Relaxed surfaces of Cs3Rb2Ti8O18 (Pm)

Miller indices refer to the conventional cell with roughly a = 9.9 Å, b = 3.9 Å, c = 12.3 Å, beta = 105.3°. A slab's termination, or an adsorbate's site, needn't be the most stable one. Unless it was free, the lattice is the bulk crystal's, which may come from another functional.

A (100) slab (6 Cs, 36 O, 4 Rb and 16 Ti atoms, net moment 1.5 μB), relaxed in r2SCAN with the first 38 atoms held:
62
Lattice="3.8909 0 0 0 12.3179 0 0 0 35.5344" pbc="T T F"
Ti 0 1.008 12.312
O 1.945 0.861 12.791
O 0 8.545 12.83
Ti 0 4.034 13.061
Ti 1.945 8.354 13.183
O 1.945 3.811 13.429
O 0 11.508 13.529
Ti 1.945 11.392 13.996
O 0 2.093 14.142
O 1.945 6.896 14.243
Ti 1.945 2.046 14.657
O 1.945 9.731 14.702
O 0 4.906 14.854
Ti 1.945 5.201 15.129
O 1.945 0.299 15.411
O 1.945 3.135 16.038
Cs 0 8.013 16.182
O 1.945 5.821 16.767
Rb 1.945 10.631 17.726
Rb 0 4.288 17.808
Cs 1.945 1.491 18.459
O 0 9.206 18.98
Cs 1.945 6.94 19.585
O 0 11.93 19.76
O 0 2.398 20.453
Ti 0 9.815 20.611
O 1.945 10.12 20.919
O 0 5.274 21.1
Ti 0 0.601 21.238
O 0 8.118 21.516
O 1.945 0.619 21.674
Ti 0 3.638 21.848
O 1.945 3.491 22.327
O 0 11.174 22.366
Ti 0 6.663 22.597
Ti 1.945 10.984 22.719
O 1.945 6.44 22.965
O 0 1.819 23.065
Rb 1.945 8.176 8.459
Cs 1.945 11.867 8.944
O 0 6.571 9.456
Cs 1.945 4.219 9.896
O 0 9.391 10.162
O 0 12.091 10.933
Ti 0 7.133 11.096
O 1.945 7.496 11.378
O 0 2.654 11.578
Ti 0 10.288 11.668
O 0 5.456 11.948
O 1.945 10.3 12.133
Ti 1.945 1.7 23.549
O 0 4.735 23.664
O 1.945 9.559 23.806
O 1.945 0 24.188
Ti 1.945 4.657 24.2
O 0 7.56 24.361
Ti 1.945 7.851 24.72
O 1.945 2.932 24.901
O 1.945 5.806 25.529
Cs 0 10.814 25.884
O 1.945 8.432 26.35
Rb 0 6.562 27.205

A (011) slab (9 Cs, 54 O, 6 Rb and 24 Ti atoms, net moment 2.9 μB), relaxed in r2SCAN with the first 31 atoms held:
93
Lattice="9.8921 0 0 -3.274 12.496 0 0 0 27.0943" pbc="T T F"
O 8.676 3.4 11.887
O 0.438 9.772 11.928
Ti -1.182 10.422 12.141
Ti 6.622 4.202 12.15
O 4.888 4.348 12.198
Cs 1.873 4.734 12.325
O 6.596 11.035 12.342
Cs 2.335 11.89 12.622
O 7.044 5.985 12.734
O -0.92 12.213 12.728
Ti 0.664 0.481 12.978
O 8.477 1.005 13.15
O -0.232 7.245 13.147
Ti 7.699 7.592 13.261
Rb 4.058 2.12 13.515
O 0.904 2.181 13.535
O 5.887 8.486 13.554
Rb 2.451 8.558 13.577
Ti 8.965 3.058 13.823
O 7.001 3.395 13.933
O -1.666 9.643 13.933
Ti 6.173 10.174 14.107
O -0.293 4.662 14.348
O 4.499 10.958 14.364
Cs 4.869 5.971 14.777
O -3.029 12.147 14.753
O 1.855 6.285 14.88
Ti 0.11 6.439 14.93
Ti 8.052 0.306 14.968
O 6.364 0.838 15.142
O -1.897 7.283 15.207
Cs 7.65 2.314 6.935
O -0.227 11.191 7.599
O 5.768 4.679 7.663
Cs 1.235 6.283 8.036
O -1.244 4.816 8.253
Ti 6.961 5.503 8.586
Ti -1.255 11.914 8.736
O -3.117 12.344 8.719
O 6.862 7.346 8.771
O 2.459 1.163 9.163
Rb 1.766 10.117 9.252
Ti 0.707 1.809 9.51
O -0.372 8.368 9.465
O 8.599 2.294 9.583
Rb 4.449 3.068 9.552
Ti -2.191 8.773 9.639
O 0.927 3.659 9.686
O 5.976 9.783 9.792
Ti -0.838 4.268 10.057
O 6.984 4.699 10.271
O -1.541 10.845 10.266
Ti 6.16 11.457 10.375
O 4.493 12.218 10.594
O -0.315 5.888 10.699
Cs 4.8 7.281 10.942
O 1.871 7.569 10.972
O 0.239 0.843 11.149
Ti 8.011 1.52 11.218
Ti 0.147 7.678 11.176
O 6.368 2.126 11.456
O -1.954 8.469 11.551
O 8.731 2.183 15.529
O 0.456 8.498 15.637
Ti -1.135 9.17 15.798
Ti 6.606 2.992 15.897
O 6.519 9.788 15.979
O 4.882 3.076 16.071
Cs 1.959 3.509 16.194
O 7.011 4.812 16.412
O -0.941 10.979 16.405
Ti -2.552 11.801 16.64
O -0.247 5.904 16.82
O 5.153 12.319 16.866
Ti 7.661 6.392 17.073
O 0.91 0.958 17.248
Cs 4.732 0.132 17.41
Ti 8.977 1.881 17.437
O 5.914 7.185 17.411
O -1.738 8.429 17.523
O 7.152 2.296 17.633
Ti 6.323 8.973 17.589
Rb 2.079 7.907 17.817
O 4.581 9.566 18.209
O 6.843 10.849 18.36
O -0.203 3.229 18.54
Ti -0.159 5.1 18.515
Ti 5.031 11.331 18.481
Cs 5.125 4.683 18.772
O 8.027 5.795 18.832
O 1.25 5.7 19.269
O 4.318 12.167 19.801
Rb 7.951 2.139 20.572

A (100) slab (12 Cs, 72 O, 8 Rb and 32 Ti atoms, net moment 2.3 μB), relaxed in r2SCAN with the first 68 atoms held:
124
Lattice="7.7817 0 0 0 12.3179 0 0 0 34.8022" pbc="T T F"
Ti 1.945 8.354 12.45
Ti 5.836 8.354 12.45
O 1.945 3.811 12.697
O 5.836 3.811 12.697
O 0 11.508 12.797
O 3.891 11.508 12.797
Ti 1.945 11.392 13.264
Ti 5.836 11.392 13.264
O 0 2.093 13.41
O 3.891 2.093 13.41
O 1.945 6.896 13.51
O 5.836 6.896 13.51
Ti 1.945 2.046 13.925
Ti 5.836 2.046 13.925
O 1.945 9.731 13.97
O 5.836 9.731 13.97
O 0 4.906 14.122
O 3.891 4.906 14.122
Ti 1.945 5.201 14.396
Ti 5.836 5.201 14.396
O 1.945 0.299 14.678
O 5.836 0.299 14.678
O 1.945 3.135 15.305
O 5.836 3.135 15.305
Cs 0 8.013 15.449
Cs 3.891 8.013 15.449
O 1.945 5.821 16.034
O 5.836 5.821 16.034
Rb 1.945 10.631 16.994
Rb 5.836 10.631 16.994
Rb 0 4.288 17.076
Rb 3.891 4.288 17.076
Cs 1.945 1.491 17.726
Cs 5.836 1.491 17.726
O 0 9.206 18.248
O 3.891 9.206 18.248
Cs 1.945 6.94 18.853
Cs 5.836 6.94 18.853
O 0 11.93 19.028
O 3.891 11.93 19.028
O 0 2.398 19.721
O 3.891 2.398 19.721
Ti 0 9.815 19.879
Ti 3.891 9.815 19.879
O 1.945 10.12 20.187
O 5.836 10.12 20.187
O 0 5.274 20.368
O 3.891 5.274 20.368
Ti 0 0.601 20.506
Ti 3.891 0.601 20.506
O 0 8.118 20.784
O 3.891 8.118 20.784
O 1.945 0.619 20.942
O 5.836 0.619 20.942
Ti 0 3.638 21.116
Ti 3.891 3.638 21.116
O 1.945 3.491 21.595
O 5.836 3.491 21.595
O 0 11.174 21.634
O 3.891 11.174 21.634
Ti 0 6.663 21.865
Ti 3.891 6.663 21.865
Ti 1.945 10.984 21.987
Ti 5.836 10.984 21.987
O 1.945 6.44 22.233
O 5.836 6.44 22.233
O 0 1.819 22.333
O 3.891 1.819 22.333
Cs 1.945 8.486 7.583
Cs 5.836 11.02 8.192
O 0.073 6.564 8.697
O 3.818 6.564 8.697
Cs 5.836 4.341 9.133
Cs 1.945 4.23 9.177
O 3.909 9.235 9.579
O 7.763 9.235 9.579
O 3.939 12.064 10.214
O 7.734 12.064 10.214
Ti 3.904 7.233 10.262
Ti 7.768 7.233 10.262
O 1.945 7.5 10.692
O 5.836 7.454 10.707
O 3.902 2.678 10.86
O 7.77 2.678 10.86
Ti 0.021 10.342 10.964
Ti 3.87 10.342 10.964
O 0.001 5.474 11.23
O 3.89 5.474 11.23
O 1.945 10.298 11.432
O 5.836 10.291 11.421
Ti 3.894 1.023 11.579
Ti 7.778 1.023 11.579
O 1.945 0.864 12.05
O 5.836 0.87 12.065
O 0 8.573 12.165
O 3.891 8.573 12.165
Ti 3.893 4.055 12.292
Ti 7.779 4.055 12.292
Ti 1.944 1.68 22.779
Ti 5.835 1.68 22.779
O 0 4.716 22.955
O 3.891 4.716 22.955
O 1.945 9.553 23.085
O 5.837 9.553 23.085
Ti 1.945 4.712 23.425
Ti 5.836 4.712 23.426
O 1.945 0.011 23.472
O 5.836 0.011 23.472
O 0 7.521 23.665
O 3.891 7.521 23.664
Ti 1.945 7.887 23.951
Ti 5.836 7.887 23.951
O 1.945 2.911 24.164
O 5.837 2.911 24.164
O 1.944 5.619 24.922
O 5.838 5.619 24.922
Cs 3.893 10.806 25.186
Cs 7.78 10.808 25.186
O 5.836 8.448 25.589
O 1.945 8.45 25.589
Rb 0 3.243 25.988
Rb 3.891 3.243 25.987
Rb 0.002 6.845 26.613
Rb 3.889 6.839 26.609

A (001) slab (3 Cs, 18 O, 2 Rb and 8 Ti atoms, net moment 1 μB), relaxed in r2SCAN with the first 11 atoms held:
31
Lattice="3.8909 0 0 0 9.8921 0 0 0 27.4998" pbc="T T F"
O 0 1.608 12.039
Ti 1.945 2.092 12.221
Ti 0 9.447 12.598
O 1.945 9.87 12.867
O 0 7.773 13.422
Cs 1.945 5.609 13.767
O 1.945 2.354 14.106
O 0 0.245 14.674
Ti 1.945 0.664 14.91
Ti 0 8.052 15.363
O 1.945 8.477 15.462
Cs 1.945 8.258 8.058
O 0 0.344 8.28
O 1.945 5.2 9.098
O 0 3.047 9.394
Ti 1.945 3.564 9.634
Ti 0 1.045 9.827
O 1.945 1.434 10.199
Rb 0 6.225 10.738
O 0 9.136 10.817
O 1.945 3.822 11.492
O 0 6.222 15.958
O 1.945 0.923 16.697
Rb 1.945 3.774 16.714
O 0 8.648 17.34
Ti 1.945 9.015 17.72
Ti 0 6.469 17.823
O 1.945 7.011 18.069
O 0 4.841 18.374
O 1.945 9.72 19.259
Cs 0 1.833 19.453

A (011) slab (9 Cs, 54 O, 6 Rb and 24 Ti atoms, net moment 2.9 μB), relaxed in r2SCAN with the first 43 atoms held:
93
Lattice="9.8921 0 0 -3.274 12.496 0 0 0 29.086" pbc="T T F"
Ti 0.664 0.481 12.131
O 8.477 1.005 12.303
O -0.232 7.245 12.3
Ti 7.699 7.592 12.414
Rb 4.058 2.12 12.668
O 0.904 2.181 12.688
O 5.887 8.486 12.707
Rb 2.451 8.558 12.73
Ti 8.965 3.058 12.976
O 7.001 3.395 13.086
O -1.666 9.643 13.086
Ti 6.173 10.174 13.26
O -0.293 4.662 13.501
O 4.499 10.958 13.517
Cs 4.869 5.971 13.93
O -3.029 12.147 13.906
O 1.855 6.285 14.033
Ti 8.052 0.306 14.121
Ti 0.11 6.439 14.083
O 6.364 0.838 14.295
O -1.897 7.283 14.36
O 8.676 2.189 14.738
O 0.438 8.561 14.779
Ti 6.622 2.991 15.001
O 4.888 3.137 15.048
Ti -1.182 9.21 14.991
Cs 1.873 3.523 15.175
O 6.596 9.824 15.192
Cs 2.335 10.679 15.473
O 7.044 4.774 15.585
O -0.92 11.001 15.578
Ti -2.61 11.765 15.828
O -0.232 6.034 15.998
O 5.203 12.29 16
Ti 7.699 6.38 16.111
Rb 4.058 0.909 16.366
O 0.904 0.97 16.386
Rb 2.451 7.347 16.428
O 5.887 7.274 16.404
Ti 8.965 1.847 16.673
O 7.001 2.184 16.783
O -1.666 8.431 16.783
Ti 6.173 8.962 16.957
Rb 1.735 7.603 7.444
O 7.014 7.493 8.185
O 6.169 10.074 8.645
O -0.301 8.507 8.695
Ti -2.184 8.874 8.836
O 4.703 12.42 9.546
O -1.562 11.019 9.598
Cs 1.684 12.221 9.625
Ti 6.35 11.529 9.705
Cs 4.881 7.156 10.058
O 1.746 7.373 10.133
O 0.289 0.882 10.287
O 6.515 2.249 10.438
Ti 8.178 1.547 10.549
Ti 0.202 8.125 10.484
O -1.91 8.57 10.708
O 8.697 3.375 11.031
Cs 1.58 4.557 10.991
O 0.54 9.825 11.128
O 4.973 4.377 11.256
Ti -1.18 10.554 11.338
Ti 6.677 4.072 11.385
O 6.578 11.028 11.504
O 7.139 5.995 11.735
O -0.889 12.267 11.976
O 4.443 9.556 17.273
O -0.379 3.444 17.359
O 6.91 10.895 17.558
Ti 0.079 5.346 17.713
O 1.792 5.074 17.803
Ti 4.838 11.422 17.806
O 2.963 11.993 17.937
O 7.951 6.091 18.003
Cs 5.285 4.68 18.099
O 8.703 0.902 18.376
Ti 6.499 1.199 18.595
Ti -1.344 7.942 18.552
O 0.24 7.082 18.728
O 4.872 1.817 18.794
O 6.606 8.552 18.842
Cs 1.877 2.521 19.391
Ti -2.681 10.534 19.365
O -1.053 9.574 19.494
O 5.285 10.94 19.65
Cs 3.868 8.481 19.935
Rb 0.721 11.804 20.098
O -2.348 12.081 20.175
Ti 8.915 0.566 20.252
O 7.043 0.816 20.334
O -0.343 1.895 21.043

A (011) slab (15 Cs, 90 O, 10 Rb and 40 Ti atoms, net moment 4.6 μB), relaxed in r2SCAN with the first 43 atoms held:
155
Lattice="9.8921 0 0 -3.274 12.496 0 0 0 36.4809" pbc="T T F"
Ti -2.61 11.765 15.828
O -0.232 6.034 15.998
O 5.203 12.29 16
Ti 7.699 6.38 16.111
Rb 4.058 0.909 16.366
O 0.904 0.97 16.386
Rb 2.451 7.347 16.428
O 5.887 7.274 16.404
Ti 8.965 1.847 16.673
O 7.001 2.184 16.783
O -1.666 8.431 16.783
Ti 6.173 8.962 16.957
O -0.293 3.451 17.199
O 4.499 9.746 17.214
Cs 4.869 4.76 17.627
O 6.863 10.936 17.604
O 1.855 5.073 17.73
Ti 0.11 5.228 17.781
Ti 4.778 11.59 17.818
O 3.09 12.123 17.993
O 7.995 6.071 18.057
O 8.676 0.977 18.435
O 0.438 7.349 18.476
Ti 6.622 1.779 18.698
O 4.888 1.925 18.746
Ti -1.182 7.999 18.689
Cs 1.873 2.312 18.872
O 6.596 8.612 18.89
Cs 2.335 9.467 19.17
O 7.044 3.562 19.282
O -0.92 9.79 19.276
Ti -2.61 10.554 19.526
O -0.232 4.822 19.695
O 5.203 11.078 19.698
Ti 7.699 5.169 19.809
Rb 2.451 6.135 20.125
O 5.887 6.063 20.102
Rb 0.784 12.193 20.063
O -2.37 12.254 20.083
Ti 8.965 0.636 20.371
O 7.001 0.972 20.481
O -1.666 7.22 20.481
Ti 6.173 7.751 20.655
O 7.258 7.545 8.26
O 6.319 10.143 8.713
O -0.124 8.578 8.834
Ti -1.992 8.982 8.918
Rb -1.084 5.546 9.009
Cs 1.889 11.296 8.969
O 4.799 12.446 9.608
Cs 4.853 7.239 9.745
O -1.433 11.114 9.711
Ti 6.478 11.576 9.798
O 6.676 2.421 10.306
O 0.339 0.97 10.418
O 1.976 7.549 10.401
Ti 8.271 1.542 10.596
Ti 0.407 8.246 10.605
O -1.843 8.682 10.76
O 8.837 3.409 11.132
Cs 1.921 4.66 11.253
O 0.627 9.96 11.328
Ti 6.626 4.044 11.408
O 4.917 4.275 11.37
O 7.144 5.933 11.465
Ti -1.123 10.612 11.469
O 6.624 11.07 11.574
O -0.206 7.202 12.162
O -0.9 12.324 12.174
Ti 0.699 0.587 12.294
Ti 7.687 7.492 12.33
O 8.429 1.016 12.352
Rb 4.549 1.587 12.385
O 5.845 8.468 12.648
Rb 2.885 8.751 12.675
O 0.893 2.277 12.854
Ti 9.031 3.17 13.021
O 7.003 3.425 13.118
O -1.7 9.64 13.145
Ti 6.173 10.1 13.306
O -0.286 4.752 13.526
O 4.507 10.941 13.545
Cs 4.89 5.922 13.856
O 1.908 6.356 13.954
Ti 0.181 6.567 14.035
O -3.068 12.158 13.956
Ti 8 0.247 14.146
O 7.971 7.242 14.332
O 6.356 0.844 14.376
O 8.651 2.193 14.746
O 0.416 8.515 14.727
Ti 6.61 2.961 15.047
O 4.884 3.11 15.012
Ti -1.212 9.192 14.99
Cs 1.958 3.579 15.159
O 6.583 9.796 15.206
Cs 2.251 10.678 15.405
O 7.036 4.774 15.61
O -0.931 10.973 15.582
O -0.275 2.244 20.886
O 4.51 8.551 20.912
O 6.868 9.749 21.296
Cs 4.842 3.477 21.35
O 1.886 3.877 21.443
Ti 0.146 4.028 21.44
Ti 4.799 10.388 21.532
O 8.037 4.833 21.745
O 3.11 10.969 21.719
O 0.463 6.147 22.134
O 5.425 12.28 22.211
Ti -1.149 6.822 22.321
Ti 6.586 0.455 22.429
O 4.868 0.676 22.529
O 6.614 7.381 22.551
Cs 1.856 1.139 22.671
Cs 2.283 8.296 22.892
O -0.922 8.611 22.924
O 7.078 2.268 22.986
Ti 7.278 9.407 23.162
O -0.173 3.569 23.376
O 5.217 9.82 23.386
Ti 7.666 3.874 23.459
O 5.947 4.761 23.703
O -2.385 11.062 23.834
Rb 0.538 10.987 23.879
Rb 2.432 5 23.989
O -1.553 6.03 24.112
Ti 5.679 12.002 24.18
Ti 6.138 6.484 24.268
O 3.718 12.223 24.295
O 4.432 7.068 24.596
O 9.506 1.056 24.887
O 6.904 8.429 24.885
Ti 0.11 2.97 25.11
O 1.82 2.649 25.239
Ti 4.852 8.968 25.153
O 7.961 3.671 25.349
O 2.948 9.493 25.344
Cs 5.323 2.17 25.512
O 5.422 10.932 25.797
Ti -1.342 5.526 25.857
Ti 3.195 11.182 26.024
O 0.257 4.673 26.095
O 6.608 6.083 26.128
O 1.566 11.8 26.25
Ti 7.216 8.091 26.683
O -1.069 7.118 26.865
Cs 1.853 0.151 26.96
O 5.313 8.453 27.012
Cs 3.921 6.034 27.342
Rb 0.691 9.322 27.547
O -2.324 9.634 27.489
Ti 5.636 10.554 27.657
O 3.761 10.773 27.755
O 6.254 11.849 28.518
